Relaxed structures: P213 CoSi(100) on Fm-3m TiC(100)

1 cell of CoSi(100) on 2 of TiC(100), with [001] along [001]; the film is strained by −1.1% and −1.1% in the plane and +1.1% along its normal. The learned potential PET-MAD placed the film on the substrate, for up to three pairs of terminations. DFT then relaxed up to 6 Å on each side of the interface, with the rest of the substrate held and the rest of the film rigid, and the same atoms of each slab alone.

The interface (12 C, 12 Co, 12 Si and 12 Ti atoms), relaxed in r2SCAN+rVV10:
48
Lattice="3.0589 3.0589 0 -3.0589 3.0589 0 0 0 38.4" pbc="T T F"
C -0.001 3.059 6.937
C 3.058 3.059 6.937
Ti 1.528 1.53 7.038
Ti 1.528 4.589 7.038
Ti -0.001 0.002 9.127
C 1.528 1.529 9.111
Ti -0.001 3.061 9.127
C 1.528 4.588 9.111
Ti -1.53 1.532 11.272
Ti 1.528 1.532 11.272
C 0 3.058 11.264
C 3.058 3.058 11.264
Ti -0.001 0.005 13.428
C -1.529 1.537 13.427
C 1.529 1.537 13.434
Ti 0 3.065 13.421
C -0.002 0.009 15.593
Ti 1.524 1.535 15.565
Ti -1.521 1.55 15.581
C 0 3.073 15.588
C -1.511 1.568 17.748
Ti 0.026 3.101 17.651
Ti 3.038 3.061 17.687
C 1.536 1.555 17.769
Si 1.143 1.17 19.646
Co -1.191 1.942 19.629
Si 0.467 3.454 20.488
Co 2.614 2.638 20.633
Co -1.357 3.486 21.847
Si -0.486 1.392 21.911
Si 0.113 5.014 22.735
Co 1.05 2.836 22.789
Co -1.104 1.953 24.078
Si -1.994 4.057 24.125
Si 0.486 3.479 24.946
Co -0.464 5.647 24.993
Si -0.475 1.374 26.332
Co -1.362 3.48 26.284
Si 0.101 5.01 27.149
Co 1.054 2.839 27.19
Co -1.118 1.944 28.453
Si -2.003 4.06 28.532
Co -0.46 5.646 29.343
Si 0.487 3.474 29.359
Co -1.389 3.456 30.626
Si -0.481 1.354 30.861
Co 1.089 2.85 31.456
Si 0.13 4.946 31.525

The strained slab of P213 CoSi(100) alone (12 Co and 12 Si atoms), relaxed in r2SCAN+rVV10:
24
Lattice="3.0589 3.0589 0 -3.0589 3.0589 0 0 0 25.6" pbc="T T F"
Si 0.988 1.089 6.912
Co -1.112 2.045 6.952
Si 0.465 3.533 7.557
Co 2.559 2.618 7.769
Si -0.475 1.43 9.068
Co -1.365 3.545 9.051
Co 1.058 2.884 9.946
Si 0.116 5.056 9.892
Co -1.096 1.995 11.24
Si -1.989 4.102 11.289
Si 0.491 3.525 12.109
Co 2.599 2.634 12.156
Co -1.357 3.526 13.446
Si -0.47 1.42 13.494
Si 0.106 5.056 14.312
Co 1.059 2.885 14.353
Co -1.113 1.99 15.616
Si -1.998 4.106 15.695
Co 2.603 2.633 16.505
Si 0.492 3.521 16.521
Co -1.384 3.503 17.788
Si -0.476 1.4 18.024
Co 1.094 2.896 18.619
Si 0.135 4.992 18.687
